Relaxed crystal structures

CaAl2Se4 (R-3m), relaxed in HSE06+D3:
{"group": "R-3m", "cell": {"a": 3.909, "c": 39.111}, "sites": [["Ca", "3a", 0, 0, 0], ["Al", "6c", 0, 0, 0.2326], ["Se", "6c", 0, 0, 0.1266], ["Se", "6c", 0, 0, 0.2904]]}

Li2Mg2Se3 (R-3m), relaxed in HSE06+D3:
{"group": "R-3m", "cell": {"a": 3.899, "c": 28.517}, "sites": [["Se", "3a", 0, 0, 0], ["Mg", "6c", 0, 0, 0.3869], ["Se", "6c", 0, 0, 0.2269], ["Li", "6c", 0, 0, 0.1384]]}

Li2Zn2Se3 (R-3m), relaxed in HSE06+D3:
{"group": "R-3m", "cell": {"a": 4.039, "c": 29.214}, "sites": [["Se", "3a", 0, 0, 0], ["Zn", "6c", 0, 0, 0.0935], ["Se", "6c", 0, 0, 0.2188], ["Li", "6c", 0, 0, 0.3038]]}

Li2Be2Se3 (R-3m), relaxed in HSE06+D3:
{"group": "R-3m", "cell": {"a": 3.726, "c": 29.249}, "sites": [["Se", "3a", 0, 0, 0], ["Be", "6c", 0, 0, 0.0921], ["Se", "6c", 0, 0, 0.2216], ["Li", "6c", 0, 0, 0.3027]]}

Li2Be2Se3 (R-3m), relaxed in HSE06+D3:
{"group": "R-3m", "cell": {"a": 3.749, "c": 29.948}, "sites": [["Se", "3a", 0, 0, 0], ["Be", "6c", 0, 0, 0.1388], ["Se", "6c", 0, 0, 0.2154], ["Li", "6c", 0, 0, 0.3039]]}

Cu2Mg2Se3 (R-3m), relaxed in HSE06+D3:
{"group": "R-3m", "cell": {"a": 3.857, "c": 28.747}, "sites": [["Se", "3a", 0, 0, 0], ["Mg", "6c", 0, 0, 0.3866], ["Se", "6c", 0, 0, 0.2282], ["Cu", "6c", 0, 0, 0.1433]]}

Lu2MgSe4 (R-3m), relaxed in HSE06+D3:
{"group": "R-3m", "cell": {"a": 3.933, "c": 37.327}, "sites": [["Mg", "3a", 0, 0, 0], ["Lu", "6c", 0, 0, 0.4233], ["Se", "6c", 0, 0, 0.1273], ["Se", "6c", 0, 0, 0.2933]]}

CaLu2Se4 (R-3m), relaxed in HSE06+D3:
{"group": "R-3m", "cell": {"a": 4.021, "c": 38.091}, "sites": [["Ca", "3a", 0, 0, 0], ["Lu", "6c", 0, 0, 0.4259], ["Se", "6c", 0, 0, 0.1277], ["Se", "6c", 0, 0, 0.2883]]}

Li2Ca2Se3 (R-3m), relaxed in HSE06+D3:
{"group": "R-3m", "cell": {"a": 4.114, "c": 30.369}, "sites": [["Se", "3a", 0, 0, 0], ["Ca", "6c", 0, 0, 0.3889], ["Se", "6c", 0, 0, 0.2219], ["Li", "6c", 0, 0, 0.1392]]}
